Relaxed structures: Fm-3m CoSi2(111) on P213 RhSi(100)

9 cells of CoSi2(111) on 5 of RhSi(100), with [1-21] along [011]; the film is strained by +1.8% and −2.1% in the plane and +0.4% along its normal. The learned potential PET-MAD placed the film on the substrate, for up to three pairs of terminations. DFT then relaxed up to 6 Å on each side of the interface, with the rest of the substrate held and the rest of the film rigid, and the same atoms of each slab alone.

The interface (36 Co, 50 Rh and 122 Si atoms), relaxed in r2SCAN+rVV10:
208
Lattice="4.6776 4.6776 0 -14.0327 9.3552 0 0 0 35.84" pbc="T T F"
Si -0.51 1.924 6.793
Rh -2.799 2.722 6.812
Rh 1.879 2.722 6.812
Si -9.866 6.602 6.793
Si -5.188 6.602 6.793
Si -0.51 6.602 6.793
Rh -7.477 7.4 6.812
Rh -2.799 7.4 6.812
Si -9.866 11.28 6.793
Rh -7.477 12.078 6.812
Si -7.427 5.088 7.459
Si -2.75 5.088 7.459
Si 1.928 5.088 7.459
Si -12.105 9.765 7.459
Si -7.427 9.765 7.459
Rh -5.114 4.27 7.592
Rh -0.437 4.27 7.592
Rh 4.241 4.27 7.592
Rh -9.792 8.947 7.592
Rh -5.114 8.947 7.592
Si -1.905 2.77 9.008
Si -6.582 7.448 9.008
Si -1.905 7.448 9.008
Si -11.26 12.125 9.008
Si -6.582 12.125 9.008
Rh 0.424 1.891 9.063
Rh -8.931 6.569 9.063
Rh -4.253 6.569 9.063
Rh 0.424 6.569 9.063
Rh -8.931 11.246 9.063
Si -4.247 4.249 9.867
Si 0.431 4.249 9.867
Rh -6.584 5.128 9.901
Rh -1.906 5.128 9.901
Rh 2.772 5.128 9.901
Si -8.924 8.927 9.867
Si -4.247 8.927 9.867
Rh -11.261 9.805 9.901
Rh -6.584 9.805 9.901
Si -8.924 13.604 9.867
Si -0.439 1.909 11.349
Rh -2.784 2.797 11.334
Rh 1.894 2.797 11.334
Si -9.794 6.587 11.349
Si -5.116 6.587 11.349
Si -0.439 6.587 11.349
Rh -7.461 7.474 11.334
Rh -2.784 7.474 11.334
Si -9.794 11.264 11.349
Rh -7.461 12.152 11.334
Rh -5.127 4.21 12.215
Rh -0.456 4.229 12.241
Si -7.446 5.105 12.18
Si -2.759 5.101 12.197
Si 1.898 5.111 12.203
Rh -9.832 8.919 12.239
Rh -5.129 8.904 12.21
Si -12.13 9.789 12.207
Si -7.469 9.8 12.186
Rh -9.809 13.571 12.232
Rh 0.473 1.855 13.648
Rh -4.193 6.531 13.616
Rh -8.899 6.566 13.618
Si -6.556 7.448 13.633
Si -1.905 2.785 13.713
Rh 0.451 6.582 13.685
Si -1.896 7.439 13.707
Rh -8.901 11.268 13.693
Si -11.256 12.123 13.718
Si -6.609 12.161 13.734
Si -4.228 4.231 14.517
Si 0.432 4.245 14.547
Rh -6.573 5.125 14.503
Rh 2.755 5.146 14.537
Si -8.896 8.932 14.504
Si -4.216 8.918 14.466
Rh -6.594 9.845 14.514
Si -8.894 13.584 14.545
Rh -1.886 5.119 14.607
Rh -11.242 9.783 14.651
Si -5.094 6.572 15.928
Rh -7.456 7.45 15.927
Si -0.428 1.881 16.004
Rh 1.803 2.794 16.011
Si -9.733 6.546 15.963
Rh -2.84 7.455 15.988
Rh -2.814 2.814 16.123
Si -0.411 6.582 16.121
Si -9.731 11.228 16.107
Rh -7.431 12.071 16.246
Rh -5.114 8.925 16.691
Rh 4.19 4.222 16.761
Rh -5.217 4.253 16.786
Si -7.501 5.221 16.835
Rh -9.681 8.865 16.843
Rh -0.485 4.286 16.896
Si -2.943 5.245 16.897
Si 1.939 5.163 16.895
Si -7.383 9.715 16.902
Si -12.15 9.895 16.979
Si -7.534 7.626 18.436
Si -2.218 2.526 18.517
Si 1.278 3.427 18.509
Si -6.378 11.485 18.454
Si -1.115 5.978 18.601
Si -3.905 8.638 18.648
Si -10.082 10.205 18.722
Si -4.806 5.085 18.84
Si -13.701 9.232 18.841
Co 2.835 5.027 19.114
Co -6.969 5.495 19.135
Co -3.227 6.552 19.139
Co -6.07 9.287 19.15
Co -8.532 11.798 19.21
Co -4.361 2.956 19.254
Co -12.158 10.721 19.267
Co -9.529 8.11 19.392
Co -0.711 3.937 19.462
Si -5.477 7.145 19.973
Si -1.783 8.098 20.043
Si -4.396 10.695 20.04
Si -10.675 12.294 20.026
Si -0.253 1.862 20.083
Si -2.788 4.46 20.121
Si 0.834 5.537 20.092
Si -11.63 8.625 20.118
Si -8.054 9.7 20.113
Si 2.897 5.03 21.536
Si -6.97 5.545 21.518
Si -3.329 6.594 21.528
Si -5.949 9.208 21.522
Si -4.367 2.952 21.569
Si -9.558 8.134 21.638
Si -12.173 10.749 21.591
Si -8.527 11.786 21.554
Si -0.733 3.993 21.673
Co -0.244 1.868 22.349
Co -5.437 7.095 22.258
Co -1.804 8.126 22.309
Co -4.378 10.697 22.322
Co -10.626 12.289 22.304
Co -2.858 4.514 22.36
Co 0.823 5.545 22.355
Co -11.678 8.648 22.356
Co -8.025 9.698 22.359
Si -2.332 2.407 23.12
Si 1.308 3.423 23.116
Si -4.966 4.998 23.104
Si -1.297 6.043 23.117
Si -7.522 7.579 23.109
Si -3.905 8.602 23.109
Si -10.137 10.194 23.111
Si -6.475 11.224 23.115
Si -9.104 13.807 23.118
Si -0.244 1.877 24.636
Si -2.843 4.476 24.636
Si 0.795 5.515 24.636
Si -5.442 7.075 24.636
Si -1.804 8.114 24.636
Si -11.678 8.634 24.636
Si -8.04 9.673 24.636
Si -4.402 10.713 24.636
Si -10.639 12.272 24.636
Co -2.349 2.371 25.412
Co 1.289 3.411 25.412
Co -4.948 4.97 25.412
Co -1.31 6.01 25.412
Co -7.546 7.569 25.412
Co -3.908 8.608 25.412
Co -10.145 10.167 25.412
Co -6.507 11.207 25.412
Co -9.106 13.806 25.412
Si -0.808 3.911 26.193
Si 2.83 4.951 26.193
Si -7.045 5.471 26.193
Si -3.407 6.51 26.193
Si 0.231 7.55 26.193
Si -9.644 8.069 26.193
Si -6.006 9.109 26.193
Si -12.242 10.668 26.193
Si -8.604 11.707 26.193
Si -2.345 2.377 27.709
Si 1.293 3.416 27.709
Si -4.944 4.975 27.709
Si -1.306 6.015 27.709
Si -7.542 7.574 27.709
Si -3.904 8.613 27.709
Si -10.141 10.172 27.709
Si -6.503 11.212 27.709
Si -9.102 13.811 27.709
Co -0.803 3.919 28.493
Co 2.836 4.958 28.493
Co -7.039 5.478 28.493
Co -3.401 6.518 28.493
Co 0.237 7.557 28.493
Co -9.638 8.077 28.493
Co -6 9.116 28.493
Co -12.237 10.675 28.493
Co -8.599 11.715 28.493
Si -0.3 1.825 29.116
Si -2.899 4.424 29.116
Si 0.739 5.463 29.116
Si -5.497 7.022 29.116
Si -1.859 8.062 29.116
Si -11.734 8.581 29.116
Si -8.096 9.621 29.116
Si -4.458 10.66 29.116
Si -10.694 12.22 29.116

The strained slab of Fm-3m CoSi2(111) alone (36 Co and 72 Si atoms), relaxed in r2SCAN+rVV10:
108
Lattice="4.6776 4.6776 0 -14.0327 9.3552 0 0 0 24" pbc="T T F"
Si -2.269 2.441 6.739
Si 1.369 3.481 6.739
Si -4.868 5.04 6.739
Si -1.23 6.08 6.739
Si -7.466 7.639 6.739
Si -3.828 8.678 6.739
Si -13.703 9.198 6.739
Si -10.065 10.237 6.739
Si -6.427 11.277 6.739
Co -4.368 2.943 7.405
Co -0.73 3.983 7.405
Co 2.908 5.022 7.405
Co -6.967 5.542 7.405
Co -3.329 6.581 7.405
Co -9.565 8.141 7.405
Co -5.927 9.18 7.405
Co -12.164 10.739 7.405
Co -8.526 11.779 7.405
Si -0.228 1.885 8.169
Si -2.827 4.484 8.169
Si 0.811 5.523 8.169
Si -9.064 6.043 8.169
Si -5.426 7.083 8.169
Si -1.788 8.122 8.169
Si -11.662 8.642 8.169
Si -8.024 9.681 8.169
Si -10.623 12.28 8.169
Si -4.36 2.947 9.688
Si -0.722 3.987 9.688
Si 2.916 5.026 9.688
Si -6.959 5.546 9.688
Si -3.321 6.585 9.688
Si -9.557 8.144 9.688
Si -5.919 9.184 9.688
Si -12.156 10.743 9.688
Si -8.518 11.783 9.688
Co -0.225 1.887 10.472
Co -2.824 4.486 10.472
Co 0.815 5.525 10.472
Co -9.06 6.045 10.472
Co -5.422 7.084 10.472
Co -1.784 8.124 10.472
Co -11.659 8.644 10.472
Co -8.021 9.683 10.472
Co -10.62 12.282 10.472
Si -2.329 2.385 11.223
Si 1.31 3.424 11.223
Si -4.927 4.984 11.223
Si -1.289 6.023 11.223
Si -7.526 7.582 11.223
Si -3.888 8.622 11.223
Si -10.124 10.181 11.223
Si -6.486 11.22 11.223
Si -9.085 13.819 11.223
Si -0.229 1.873 12.76
Si -2.828 4.471 12.76
Si 0.81 5.511 12.76
Si -5.426 7.07 12.76
Si -1.788 8.11 12.76
Si -11.663 8.629 12.76
Si -8.025 9.669 12.76
Si -4.387 10.708 12.76
Si -10.624 12.268 12.76
Co -2.334 2.367 13.536
Co 1.304 3.406 13.536
Co -4.933 4.966 13.536
Co -1.294 6.005 13.536
Co -7.531 7.564 13.536
Co -3.893 8.604 13.536
Co -10.13 10.163 13.536
Co -6.492 11.202 13.536
Co -9.09 13.801 13.536
Si -0.793 3.907 14.316
Si 2.845 4.947 14.316
Si -7.03 5.466 14.316
Si -3.392 6.506 14.316
Si 0.246 7.545 14.316
Si -9.629 8.065 14.316
Si -5.991 9.104 14.316
Si -12.227 10.664 14.316
Si -8.589 11.703 14.316
Si -2.33 2.372 15.833
Si 1.308 3.412 15.833
Si -4.928 4.971 15.833
Si -1.29 6.01 15.833
Si -7.527 7.569 15.833
Si -3.889 8.609 15.833
Si -10.126 10.168 15.833
Si -6.488 11.208 15.833
Si -9.086 13.806 15.833
Co -0.787 3.915 16.616
Co 2.851 4.954 16.616
Co -7.024 5.474 16.616
Co -3.386 6.513 16.616
Co 0.252 7.553 16.616
Co -9.623 8.072 16.616
Co -5.985 9.112 16.616
Co -12.222 10.671 16.616
Co -8.583 11.71 16.616
Si -0.285 1.821 17.24
Si -2.883 4.419 17.24
Si 0.755 5.459 17.24
Si -5.482 7.018 17.24
Si -1.844 8.057 17.24
Si -11.719 8.577 17.24
Si -8.081 9.617 17.24
Si -4.443 10.656 17.24
Si -10.679 12.215 17.24
